Relaxed structures from a DFT study of interstitial Cl in amorphous In-Ga-Zn oxide (In:Ga:Zn = 3:1:1)

They can include metastable forms and reference structures, such as a clean host or a free molecule. Learned potentials proposed many of the starting structures, and made any amorphous part.

A periodic cell (ClGa14In42O98Zn14, charge -1), relaxed in r2SCAN:
169
Lattice="12.9995 0 0 0 12.9995 0 0 0 12.9995" pbc="T T T"
O 12.527 2.334 0.104
O 2.432 2.459 0.067
O 5.095 5.573 0.099
In 0.846 4.045 0.334
O 8.166 6.599 0.513
In 1.685 11.384 0.455
In 9.179 4.574 0.591
O 8.974 12.425 0.615
O 9.818 2.568 0.696
O 8.629 9.441 0.66
In 12.745 8.892 0.803
Zn 3.777 1.239 0.885
In 5.693 3.852 1.02
O 3.578 10.452 1.076
O 11.363 10.754 1.055
Ga 5.235 11.327 1.058
Zn 6.877 8.66 1.188
O 2.463 4.88 1.311
O 0.275 6.939 1.377
O 10.939 7.922 1.513
Zn 4.848 6.684 1.714
O 4.903 12.957 1.724
O 0.958 0.026 1.78
O 3.115 7.771 1.803
In 11.514 2.339 1.899
O 7.493 4.238 1.951
O 12.469 4.425 1.992
O 0.89 10.195 2.042
Ga 1.86 6.42 2.078
O 6.465 10.441 2.072
O 4.541 2.565 2.203
Ga 11.611 6.227 2.196
Ga 9.042 0.025 2.315
O 9.956 5.335 2.397
In 9.942 9.689 2.363
O 10.836 0.445 2.593
In 12.328 11.847 2.608
O 6.375 7.479 2.668
In 8.238 6.471 2.826
O 7.737 1.175 2.932
O 4.751 5.179 2.986
In 2.785 9.692 3.011
In 3.093 3.862 3.159
In 5.554 1.037 3.43
O 8.97 11.439 3.425
O 1.392 2.665 3.523
In 8.001 3.195 3.588
O 9.156 8.216 3.616
In 1.688 0.565 3.848
O 1.62 5.641 3.759
O 11.248 2.906 3.88
O 11.496 10.181 3.913
O 11.841 6.631 4.02
In 7.015 10.883 4.028
In 12.989 4.117 4.104
O 2.399 11.501 4.188
O 3.655 1.039 4.425
Zn 5.874 8.169 4.399
O 4.329 9.43 4.434
O 7.636 5.264 4.538
O 1.554 8.789 4.515
O 12.934 12.551 4.541
O 6.181 2.831 4.69
O 5.763 12.336 4.659
In 5.513 5.03 4.917
In 0.6 6.99 5.044
Zn 10.27 11.313 5
In 10.691 8.154 5.09
Ga 10.486 1.945 5.219
O 7.07 9.334 5.294
O 8.836 2.685 5.408
O 3.587 4.082 5.382
In 0.715 10.534 5.383
In 3.955 11.779 5.602
O 10.262 0.139 5.824
O 5.138 6.967 5.807
In 3.387 8.43 6.047
O 0.092 4.858 6.098
Zn 8.771 5.122 6.132
In 3.475 2.091 6.215
O 9.867 9.852 6.231
O 1.546 0.993 6.329
Ga 7.016 2.467 6.346
O 9.464 6.986 6.351
O 12.42 8.182 6.445
O 11.735 2.268 6.519
O 2.038 6.93 6.55
In 12.602 0.327 6.593
Zn 8.234 8.693 6.608
O 2.545 10.318 6.687
O 12.489 11.24 6.915
O 7.37 0.752 6.997
In 2.711 5.027 7.114
O 3.83 0.157 7.229
Ga 11.916 3.985 7.238
Ga 9.101 0.273 7.293
O 5.318 2.379 7.287
O 7.426 4.075 7.27
O 10.163 4.526 7.447
Cl 5.515 10.772 7.517
O 2.44 3.095 7.997
O 4.598 5.329 8.015
In 5.663 7.08 8.041
In 10.933 10.403 8.025
In 0.226 7.248 8.122
O 7.574 7.656 8.13
In 5.602 0.512 8.315
O 3.905 8.25 8.278
In 9.653 6.808 8.446
O 9.376 11.822 8.381
In 2.074 0.953 8.508
Zn 5.667 3.887 8.507
O 9.587 1.504 8.627
O 12.796 0.635 8.72
In 2.959 10.171 8.739
O 1.631 5.82 8.849
In 8.828 3.478 8.884
O 9.836 8.895 8.929
O 12.433 3.685 8.983
O 11.617 6.565 9.232
O 1.277 8.726 9.301
Zn 11.495 1.873 9.411
O 1.989 11.95 9.362
Zn 2.713 7.287 9.556
O 6.841 2.922 9.671
O 4.093 0.915 9.839
In 1.417 3.957 9.816
O 9.004 5.353 9.822
O 6.707 12.591 9.836
O 11.906 10.686 9.937
Zn 0.127 12.134 9.902
O 6.734 9.631 10.049
Ga 8.551 9.385 10.086
In 8.826 12.845 10.154
O 5.843 6.444 10.434
O 1.606 1.9 10.489
In 11.426 4.952 10.638
O 4.126 10.604 10.553
Ga 5.897 11.146 10.61
O 10.436 3.03 10.684
O 3.507 4.322 10.655
Zn 0.078 9.227 10.736
Zn 3.305 12.358 10.776
O 10.711 0.261 11.224
O 8.416 7.901 11.173
Zn 6.102 8.255 11.198
O 9.014 10.889 11.227
In 3.629 2.365 11.261
Ga 6.94 2.501 11.442
Ga 4.359 5.732 11.441
In 7.691 5.916 11.356
O 3.239 7.185 11.367
O 0.374 4.745 11.464
O 8.27 1.293 11.564
Ga 10.012 1.801 12.041
O 11.578 8.969 11.992
In 11.141 11.266 11.976
O 0.192 12.125 11.99
O 7.55 4.058 12.249
O 10.504 5.71 12.347
In 0.954 1.043 12.434
O 5.386 2.348 12.44
O 1.391 9.463 12.367
O 6.277 11.311 12.462
O 2.871 12.887 12.54
In 9.876 7.739 12.692
In 3.329 8.696 12.785
O 5.405 8.465 12.922
Ga 8.073 11.059 12.922

A periodic cell (ClGa14In42O98Zn14, charge -1), relaxed in HSE06:
169
Lattice="12.9995 0 0 0 12.9995 0 0 0 12.9995" pbc="T T T"
O 2.452 2.45 0.032
O 5.046 5.548 0.131
O 12.585 2.301 0.157
In 0.843 4.024 0.334
O 8.175 6.61 0.539
In 1.673 11.377 0.47
In 9.171 4.587 0.595
O 8.928 12.434 0.626
O 9.852 2.598 0.659
O 8.621 9.449 0.678
In 12.736 8.895 0.811
Zn 3.79 1.234 0.86
In 5.687 3.841 1.018
O 3.557 10.439 1.097
O 11.361 10.768 1.051
Ga 5.217 11.309 1.059
Zn 6.865 8.654 1.202
O 2.429 4.853 1.335
O 0.263 6.941 1.372
O 10.939 7.929 1.51
Zn 4.842 6.673 1.737
O 4.897 12.947 1.713
O 3.091 7.747 1.815
O 0.965 12.989 1.815
In 11.497 2.327 1.893
O 7.491 4.191 1.926
O 12.47 4.424 1.999
O 0.883 10.18 2.046
Ga 1.832 6.4 2.083
O 6.433 10.427 2.084
O 4.541 2.556 2.2
Ga 11.614 6.236 2.214
Ga 9.02 0.012 2.324
O 9.961 5.343 2.388
In 9.943 9.692 2.366
O 10.817 0.437 2.588
In 12.314 11.849 2.621
O 6.382 7.458 2.679
In 8.256 6.484 2.826
O 7.712 1.163 2.929
O 4.743 5.162 3.001
In 2.754 9.672 3.03
In 3.105 3.857 3.164
In 5.537 1.019 3.42
O 8.937 11.434 3.429
O 1.438 2.65 3.546
In 7.967 3.175 3.576
O 9.174 8.215 3.618
In 1.711 0.544 3.818
O 1.601 5.642 3.765
O 11.299 2.86 3.876
O 11.463 10.224 3.881
O 11.842 6.698 4.012
In 6.996 10.875 4.019
In 0.02 4.083 4.083
O 2.428 11.492 4.207
Zn 5.864 8.149 4.409
O 4.289 9.349 4.423
O 3.652 1.025 4.45
O 7.637 5.248 4.507
O 1.51 8.807 4.554
O 5.744 12.32 4.64
O 12.973 12.556 4.553
O 6.171 2.818 4.684
In 5.524 5.02 4.906
Zn 10.246 11.313 4.999
In 0.588 6.974 5.066
In 10.686 8.15 5.106
Ga 10.49 1.934 5.209
O 7.064 9.333 5.277
O 8.836 2.663 5.365
O 3.609 4.083 5.403
In 0.754 10.574 5.407
In 3.959 11.815 5.625
O 10.252 0.136 5.824
O 5.152 6.932 5.819
O 0.049 4.846 6.044
Zn 8.773 5.123 6.108
In 3.365 8.431 6.053
In 3.47 2.098 6.226
O 9.883 9.845 6.237
Ga 7.014 2.453 6.329
O 1.557 0.999 6.39
O 9.452 6.987 6.355
O 11.726 2.246 6.522
O 2.056 6.907 6.536
O 12.399 8.117 6.478
In 12.618 0.329 6.599
Zn 8.227 8.711 6.606
O 2.563 10.332 6.697
O 12.482 11.241 6.909
O 7.372 0.754 7.002
In 2.768 5.044 7.139
O 3.845 0.171 7.245
Ga 11.913 3.978 7.207
O 7.429 4.061 7.234
Ga 9.104 0.286 7.296
O 5.321 2.377 7.284
O 10.162 4.505 7.41
Cl 5.523 10.786 7.498
O 2.454 3.123 8.001
In 5.664 7.105 8.01
In 10.927 10.419 8.033
O 4.614 5.36 8.076
O 7.564 7.669 8.125
In 0.224 7.246 8.152
In 5.607 0.525 8.324
O 3.909 8.267 8.259
In 9.66 6.833 8.433
O 9.391 11.844 8.388
In 2.074 0.968 8.518
Zn 5.696 3.897 8.475
O 9.58 1.519 8.622
O 12.79 0.636 8.72
In 2.969 10.188 8.738
In 8.832 3.487 8.842
O 1.636 5.835 8.848
O 9.824 8.912 8.925
O 12.442 3.707 8.953
O 11.607 6.563 9.236
O 1.282 8.73 9.303
Zn 11.498 1.899 9.371
O 1.991 11.963 9.356
Zn 2.724 7.303 9.558
O 6.867 2.952 9.66
In 1.41 3.974 9.808
O 9.002 5.358 9.76
O 6.718 12.586 9.823
O 4.105 0.939 9.851
O 11.91 10.684 9.94
Zn 0.127 12.136 9.897
Ga 8.555 9.383 10.106
O 6.742 9.623 10.075
In 8.829 12.844 10.16
O 1.613 1.915 10.472
O 5.875 6.434 10.484
O 4.141 10.643 10.508
In 11.422 4.954 10.627
Ga 5.911 11.147 10.606
O 10.462 3.033 10.67
O 3.483 4.35 10.676
Zn 0.09 9.239 10.753
Zn 3.307 12.378 10.771
O 10.69 0.246 11.242
In 3.64 2.402 11.242
O 8.44 7.901 11.188
Zn 6.086 8.246 11.217
O 9.014 10.89 11.236
In 7.749 5.92 11.323
Ga 6.957 2.537 11.427
O 3.279 7.213 11.361
O 8.27 1.311 11.541
O 0.352 4.712 11.467
Ga 4.375 5.741 11.454
Ga 10.006 1.811 12.015
O 11.58 8.976 12.006
In 11.149 11.266 11.979
O 0.195 12.132 11.995
O 7.575 4.088 12.227
O 10.435 5.716 12.29
In 0.979 1.041 12.396
O 5.4 2.382 12.416
O 1.394 9.459 12.388
O 6.269 11.299 12.465
O 2.853 12.864 12.545
In 9.875 7.744 12.711
In 3.31 8.671 12.828
O 5.384 8.473 12.939
Ga 8.066 11.056 12.926
